Relaxed structures: Fd-3m Si(100) on F-43m InAs(100)

5 cells of Si(100) on 4 of InAs(100), with [031] along [01-1]; the film is strained by +0.3% and +0.3% in the plane and −0.2% along its normal. The learned potential PET-MAD placed the film on the substrate, for up to three pairs of terminations. DFT then relaxed up to 6 Å on each side of the interface, with the rest of the substrate held and the rest of the film rigid, and the same atoms of each slab alone.

The strained slab of Fd-3m Si(100) alone (H10Si85), relaxed in r2SCAN+rVV10:
95
Lattice="0 8.6093 0 -8.6093 0 0 0 0 35.84" pbc="T T F"
Si -3.316 3.249 6.604
Si -7.977 3.8 6.672
Si -0.967 7.111 6.662
Si -6.966 1.794 7.209
Si -4.311 5.225 7.268
Si -8.397 0.09 7.947
Si -1.354 3.514 7.934
Si -2.942 7.006 7.932
Si -4.755 1.946 7.959
Si -6.54 5.123 7.989
Si -3.95 0.103 9.247
Si -7.364 6.968 9.255
Si -0.614 1.792 9.369
Si -2.104 5.242 9.352
Si -5.665 3.513 9.484
Si -5.653 7.844 10.649
Si -2.286 0.912 10.725
Si -7.455 2.642 10.724
Si -3.882 4.407 10.725
Si -0.437 6.148 10.712
Si -6.523 0.948 12.064
Si -3.079 2.669 12.064
Si -8.245 4.391 12.064
Si -4.801 6.113 12.064
Si -1.357 7.835 12.064
Si -8.245 0.087 13.419
Si -4.801 1.808 13.419
Si -1.357 3.53 13.419
Si -6.523 5.252 13.419
Si -3.079 6.974 13.419
Si -3.94 0.087 14.775
Si -0.496 1.808 14.775
Si -5.662 3.53 14.775
Si -2.218 5.252 14.775
Si -7.384 6.974 14.775
Si -2.218 0.948 16.13
Si -7.384 2.669 16.13
Si -3.94 4.391 16.13
Si -0.496 6.113 16.13
Si -5.662 7.835 16.13
Si -6.523 0.948 17.485
Si -3.079 2.669 17.485
Si -8.245 4.391 17.485
Si -4.801 6.113 17.485
Si -1.357 7.835 17.485
Si -8.245 0.087 18.841
Si -4.801 1.808 18.841
Si -1.357 3.53 18.841
Si -6.523 5.252 18.841
Si -3.079 6.974 18.841
Si -3.94 0.087 20.196
Si -0.496 1.808 20.196
Si -5.662 3.53 20.196
Si -2.218 5.252 20.196
Si -7.384 6.974 20.196
Si -2.218 0.948 21.552
Si -7.384 2.669 21.552
Si -3.94 4.391 21.552
Si -0.496 6.113 21.552
Si -5.662 7.835 21.552
Si -6.523 0.948 22.907
Si -3.079 2.669 22.907
Si -8.245 4.391 22.907
Si -4.801 6.113 22.907
Si -1.357 7.835 22.907
Si -8.246 0.089 24.259
Si -4.802 1.811 24.259
Si -1.359 3.533 24.259
Si -6.524 5.255 24.259
Si -3.081 6.977 24.259
Si -3.941 0.09 25.615
Si -0.497 1.812 25.615
Si -5.663 3.533 25.615
Si -2.219 5.255 25.615
Si -7.385 6.977 25.615
Si -2.221 0.952 26.965
Si -7.387 2.674 26.965
Si -3.943 4.396 26.965
Si -0.499 6.118 26.965
Si -5.665 7.84 26.965
Si -6.536 0.947 28.291
Si -3.092 2.668 28.291
Si -8.258 4.39 28.291
Si -4.814 6.112 28.291
Si -1.371 7.834 28.291
H -7.558 0.433 29.212
H -5.534 1.448 29.236
H -4.115 2.155 29.212
H -2.09 3.17 29.236
H -0.671 3.877 29.212
H -7.255 4.892 29.236
H -5.836 5.599 29.212
H -3.812 6.614 29.236
H -2.393 7.321 29.212
H -0.368 8.336 29.236

The interface (As32H10In32Si85), relaxed in r2SCAN+rVV10:
159
Lattice="0 8.6093 0 -8.6093 0 0 0 0 60.48" pbc="T T F"
In -4.298 4.301 7.072
In -8.603 8.605 7.072
As -6.111 0.003 7.197
As -2.489 0.003 7.197
As -6.793 4.307 7.197
As -1.806 4.308 7.197
In -6.456 2.156 8.798
In -2.152 2.154 8.796
In -6.457 6.458 8.796
In -2.151 6.461 8.798
As 0 2.145 10.332
As -4.304 2.159 10.334
As -4.305 6.45 10.332
As 0 6.464 10.334
In -4.305 0 11.842
In 0 0 11.842
In -4.305 4.305 11.842
In 0 4.305 11.842
As -6.457 0 13.364
As -2.152 0 13.364
As -6.457 4.305 13.364
As -2.152 4.305 13.364
In -6.457 2.152 14.886
In -2.152 2.152 14.886
In -6.457 6.457 14.886
In -2.152 6.457 14.886
As -4.305 2.152 16.408
As 0 2.152 16.408
As -4.305 6.457 16.408
As 0 6.457 16.408
In -4.305 0 17.93
In 0 0 17.93
In -4.305 4.305 17.93
In 0 4.305 17.93
As -6.457 0 19.452
As -2.152 0 19.452
As -6.457 4.305 19.452
As -2.152 4.305 19.452
In -6.457 2.152 20.974
In -2.152 2.152 20.974
In -6.457 6.457 20.974
In -2.152 6.457 20.974
As -4.305 2.152 22.496
As 0 2.152 22.496
As -4.305 6.457 22.496
As 0 6.457 22.496
In -4.305 0 24.018
In 0 0 24.018
In -4.305 4.305 24.018
In 0 4.305 24.018
As -2.137 0.061 25.549
As -2.168 4.234 25.548
As -6.43 4.379 25.58
As -6.483 8.524 25.579
In -6.452 2.146 26.975
In -2.148 6.451 26.95
In -2.144 2.148 27.28
In -6.453 6.451 27.333
As -0.169 5.863 28.634
As -4.125 7.031 28.636
In -5.222 0.762 29.167
In -7.676 3.527 29.173
As -0.503 1.301 29.455
As -3.781 2.984 29.456
Si -7.251 0.486 30.833
Si -5.645 3.796 30.834
Si -2.142 2.141 30.938
Si -1.004 5.969 30.879
Si -3.286 6.923 30.879
Si -4.722 5.529 32.141
Si -8.174 7.361 32.14
Si -2.996 0.344 32.165
Si -1.29 3.938 32.165
Si -6.448 2.14 32.268
Si -4.72 1.218 33.546
Si -8.175 3.062 33.546
Si -6.448 6.445 33.478
Si -3.031 4.689 33.568
Si -1.255 8.201 33.567
Si -0.419 1.325 34.904
Si -3.867 2.956 34.905
Si -7.296 4.752 34.895
Si -2.143 6.445 34.889
Si -5.6 8.138 34.895
Si -7.309 0.419 36.254
Si -2.143 2.141 36.254
Si -5.587 3.863 36.254
Si -0.421 5.585 36.254
Si -3.865 7.306 36.254
Si -3.004 0.419 37.609
Si -6.448 2.141 37.609
Si -1.282 3.863 37.609
Si -4.726 5.585 37.609
Si -8.169 7.306 37.609
Si -4.726 1.28 38.965
Si -8.169 3.002 38.965
Si -3.004 4.724 38.965
Si -6.448 6.446 38.965
Si -1.282 8.168 38.965
Si -0.421 1.28 40.32
Si -3.865 3.002 40.32
Si -7.309 4.724 40.32
Si -2.143 6.446 40.32
Si -5.587 8.168 40.32
Si -7.309 0.419 41.675
Si -2.143 2.141 41.675
Si -5.587 3.863 41.675
Si -0.421 5.585 41.675
Si -3.865 7.306 41.675
Si -3.004 0.419 43.031
Si -6.448 2.141 43.031
Si -1.282 3.863 43.031
Si -4.726 5.585 43.031
Si -8.169 7.306 43.031
Si -4.726 1.28 44.386
Si -8.169 3.002 44.386
Si -3.004 4.724 44.386
Si -6.448 6.446 44.386
Si -1.282 8.168 44.386
Si -0.421 1.28 45.741
Si -3.865 3.002 45.741
Si -7.309 4.724 45.741
Si -2.143 6.446 45.741
Si -5.587 8.168 45.741
Si -7.309 0.419 47.097
Si -2.143 2.141 47.097
Si -5.587 3.863 47.097
Si -0.421 5.585 47.097
Si -3.865 7.306 47.097
Si -3.007 0.42 48.449
Si -6.45 2.142 48.449
Si -1.285 3.864 48.449
Si -4.728 5.586 48.449
Si -8.172 7.308 48.449
Si -4.729 1.281 49.804
Si -8.173 3.003 49.804
Si -3.007 4.725 49.804
Si -6.451 6.447 49.804
Si -1.285 8.168 49.804
Si -0.426 1.283 51.154
Si -3.869 3.005 51.154
Si -7.313 4.726 51.154
Si -2.148 6.448 51.154
Si -5.591 8.17 51.154
Si -7.308 0.432 52.481
Si -2.142 2.154 52.481
Si -5.586 3.876 52.481
Si -0.42 5.598 52.481
Si -3.864 7.32 52.481
H -2.644 1.151 53.426
H -6.794 1.454 53.401
H -6.088 2.873 53.426
H -1.629 3.176 53.401
H -0.922 4.595 53.426
H -5.072 4.898 53.401
H -4.366 6.317 53.426
H -8.516 6.62 53.401
H -7.809 8.039 53.426
H -3.351 8.342 53.401
